Relaxed crystal structures

Sc2InN2 (I4/mmm), relaxed in r2SCAN:
{"group": "I4/mmm", "cell": {"a": 3.142, "c": 14.779}, "sites": [["Sc", "4e", 0, 0, 0.3247], ["In", "2a", 0, 0, 0], ["N", "4e", 0, 0, 0.1785]]}

Sc2InN2 (R3m), relaxed in r2SCAN:
{"group": "R3m", "cell": {"a": 3.317, "c": 24.019}, "sites": [["N", "3a", 0, 0, 0], ["Sc", "3a", 0, 0, 0.7011], ["N", "3a", 0, 0, 0.4375], ["Sc", "3a", 0, 0, 0.1421], ["In", "3a", 0, 0, 0.9125]]}

Sc2InN2 (R3m), no spin, relaxed in r2SCAN:
{"group": "R3m", "cell": {"a": 3.225, "c": 73.251}, "sites": [["N", "3a", 0, 0, 0], ["Sc", "3a", 0, 0, 0.68], ["N", "3a", 0, 0, 0.3672], ["Sc", "3a", 0, 0, 0.0489], ["N", "3a", 0, 0, 0.7358], ["Sc", "3a", 0, 0, 0.4176], ["N", "3a", 0, 0, 0.1045], ["Sc", "3a", 0, 0, 0.7863], ["N", "3a", 0, 0, 0.4732], ["Sc", "3a", 0, 0, 0.1549], ["N", "3a", 0, 0, 0.8421], ["Sc", "3a", 0, 0, 0.5234], ["In", "3a", 0, 0, 0.2248], ["In", "3a", 0, 0, 0.5967], ["In", "3a", 0, 0, 0.972]]}

Sc2InN2 (P-3m1), relaxed in r2SCAN:
{"group": "P-3m1", "cell": {"a": 3.596, "c": 8.021}, "sites": [["Sc", "2d", "1/3", "2/3", 0.3599], ["N", "2d", "1/3", "2/3", 0.6314], ["In", "1a", 0, 0, 0]]}

Sc2InN2 (P63/mmc), relaxed in r2SCAN:
{"group": "P6_3/mmc", "cell": {"a": 3.247, "c": 30.457}, "sites": [["In", "2a", 0, 0, 0], ["N", "4f", "1/3", "2/3", 0.045], ["Sc", "4f", "2/3", "1/3", 0.0855], ["N", "4e", 0, 0, 0.13], ["Sc", "4f", "1/3", "2/3", 0.1679], ["In", "2d", "2/3", "1/3", 0.25]]}

Sc2InN2 (P4/nmm), relaxed in r2SCAN:
{"group": "P4/nmm", "origin": 2, "cell": {"a": 3.177, "c": 114.178}, "sites": [["N", "2c", 0.25, 0.25, 0.3052], ["N", "2c", 0.25, 0.25, 0.2662], ["N", "2c", 0.25, 0.25, 0.2267], ["N", "2c", 0.25, 0.25, 0.1873], ["N", "2c", 0.25, 0.25, 0.1479], ["N", "2c", 0.25, 0.25, 0.1084], ["N", "2c", 0.25, 0.25, 0.069], ["N", "2c", 0.25, 0.25, 0.0296], ["N", "2c", 0.25, 0.25, 0.9901], ["N", "2c", 0.25, 0.25, 0.9507], ["N", "2c", 0.25, 0.25, 0.9113], ["N", "2c", 0.25, 0.25, 0.8719], ["N", "2c", 0.25, 0.25, 0.8324], ["N", "2c", 0.25, 0.25, 0.793], ["N", "2c", 0.25, 0.25, 0.7535], ["N", "2c", 0.25, 0.25, 0.714], ["Sc", "2c", 0.25, 0.25, 0.2855], ["Sc", "2c", 0.25, 0.25, 0.2462], ["Sc", "2c", 0.25, 0.25, 0.2068], ["Sc", "2c", 0.25, 0.25, 0.1675], ["Sc", "2c", 0.25, 0.25, 0.1281], ["Sc", "2c", 0.25, 0.25, 0.0887], ["Sc", "2c", 0.25, 0.25, 0.0493], ["Sc", "2c", 0.25, 0.25, 0.0099], ["Sc", "2c", 0.25, 0.25, 0.9704], ["Sc", "2c", 0.25, 0.25, 0.931], ["Sc", "2c", 0.25, 0.25, 0.8916], ["Sc", "2c", 0.25, 0.25, 0.8522], ["Sc", "2c", 0.25, 0.25, 0.8128], ["Sc", "2c", 0.25, 0.25, 0.7735], ["Sc", "2c", 0.25, 0.25, 0.7341], ["Sc", "2c", 0.25, 0.25, 0.6951], ["In", "2c", 0.25, 0.25, 0.327], ["In", "2c", 0.25, 0.25, 0.3748], ["In", "2c", 0.25, 0.25, 0.4202], ["In", "2c", 0.25, 0.25, 0.4659], ["In", "2c", 0.25, 0.25, 0.5114], ["In", "2c", 0.25, 0.25, 0.5569], ["In", "2c", 0.25, 0.25, 0.6028], ["In", "2c", 0.25, 0.25, 0.648]]}

Sc2InN2 (Immm), relaxed in r2SCAN:
{"group": "Immm", "cell": {"a": 3.1, "b": 3.114, "c": 17.135}, "sites": [["Sc", "4i", 0, 0, 0.3147], ["N", "4i", 0, 0, 0.1875], ["In", "2b", 0.5, 0, 0]]}

Sc2InN2 (Pmmn), relaxed in r2SCAN:
{"group": "Pmmn", "origin": 2, "cell": {"a": 3.181, "b": 3.178, "c": 113.8}, "sites": [["N", "2a", 0.25, 0.25, 0.3061], ["N", "2a", 0.25, 0.25, 0.2669], ["N", "2a", 0.25, 0.25, 0.2274], ["N", "2a", 0.25, 0.25, 0.1878], ["N", "2a", 0.25, 0.25, 0.1483], ["N", "2a", 0.25, 0.25, 0.1087], ["N", "2a", 0.25, 0.25, 0.0692], ["N", "2a", 0.25, 0.25, 0.0297], ["N", "2a", 0.25, 0.25, 0.9901], ["N", "2a", 0.25, 0.25, 0.9506], ["N", "2a", 0.25, 0.25, 0.911], ["N", "2a", 0.25, 0.25, 0.8715], ["N", "2a", 0.25, 0.25, 0.832], ["N", "2a", 0.25, 0.25, 0.7924], ["N", "2a", 0.25, 0.25, 0.7528], ["N", "2a", 0.25, 0.25, 0.7132], ["Sc", "2a", 0.25, 0.25, 0.2864], ["Sc", "2a", 0.25, 0.25, 0.2469], ["Sc", "2a", 0.25, 0.25, 0.2075], ["Sc", "2a", 0.25, 0.25, 0.168], ["Sc", "2a", 0.25, 0.25, 0.1284], ["Sc", "2a", 0.25, 0.25, 0.0889], ["Sc", "2a", 0.25, 0.25, 0.0494], ["Sc", "2a", 0.25, 0.25, 0.0099], ["Sc", "2a", 0.25, 0.25, 0.9704], ["Sc", "2a", 0.25, 0.25, 0.9308], ["Sc", "2a", 0.25, 0.25, 0.8913], ["Sc", "2a", 0.25, 0.25, 0.8518], ["Sc", "2a", 0.25, 0.25, 0.8123], ["Sc", "2a", 0.25, 0.25, 0.7728], ["Sc", "2a", 0.25, 0.25, 0.7333], ["Sc", "2a", 0.25, 0.25, 0.6942], ["In", "2a", 0.25, 0.25, 0.3277], ["In", "2b", 0.25, 0.75, 0.3757], ["In", "2b", 0.25, 0.75, 0.4208], ["In", "2b", 0.25, 0.75, 0.4663], ["In", "2b", 0.25, 0.75, 0.5112], ["In", "2b", 0.25, 0.75, 0.5565], ["In", "2b", 0.25, 0.75, 0.6018], ["In", "2b", 0.25, 0.75, 0.6467]]}

Sc5InN4 (P63/mmc), no spin, relaxed in r2SCAN:
{"group": "P6_3/mmc", "cell": {"a": 3.217, "c": 30.376}, "sites": [["Sc", "2a", 0, 0, 0], ["N", "4f", "1/3", "2/3", 0.0432], ["Sc", "4f", "2/3", "1/3", 0.0832], ["N", "4e", 0, 0, 0.1299], ["Sc", "4f", "1/3", "2/3", 0.1665], ["In", "2d", "2/3", "1/3", 0.25]]}

Sc2InN2 (Pmmn), no spin, relaxed in r2SCAN:
{"group": "Pmmn", "origin": 2, "cell": {"a": 3.176, "b": 3.17, "c": 57.462}, "sites": [["Sc", "2a", 0.25, 0.25, 0.2071], ["Sc", "2a", 0.25, 0.25, 0.2848], ["Sc", "2a", 0.25, 0.25, 0.363], ["Sc", "2a", 0.25, 0.25, 0.4413], ["Sc", "2a", 0.25, 0.25, 0.5196], ["Sc", "2a", 0.25, 0.25, 0.5979], ["Sc", "2a", 0.25, 0.25, 0.6761], ["Sc", "2a", 0.25, 0.25, 0.7543], ["In", "2a", 0.25, 0.25, 0.8364], ["In", "2b", 0.25, 0.75, 0.1128], ["In", "2b", 0.25, 0.75, 0.9318], ["In", "2b", 0.25, 0.75, 0.0229], ["N", "2a", 0.25, 0.25, 0.2449], ["N", "2a", 0.25, 0.25, 0.3235], ["N", "2a", 0.25, 0.25, 0.402], ["N", "2a", 0.25, 0.25, 0.4804], ["N", "2a", 0.25, 0.25, 0.5588], ["N", "2a", 0.25, 0.25, 0.6372], ["N", "2a", 0.25, 0.25, 0.7156], ["N", "2a", 0.25, 0.25, 0.7933]]}
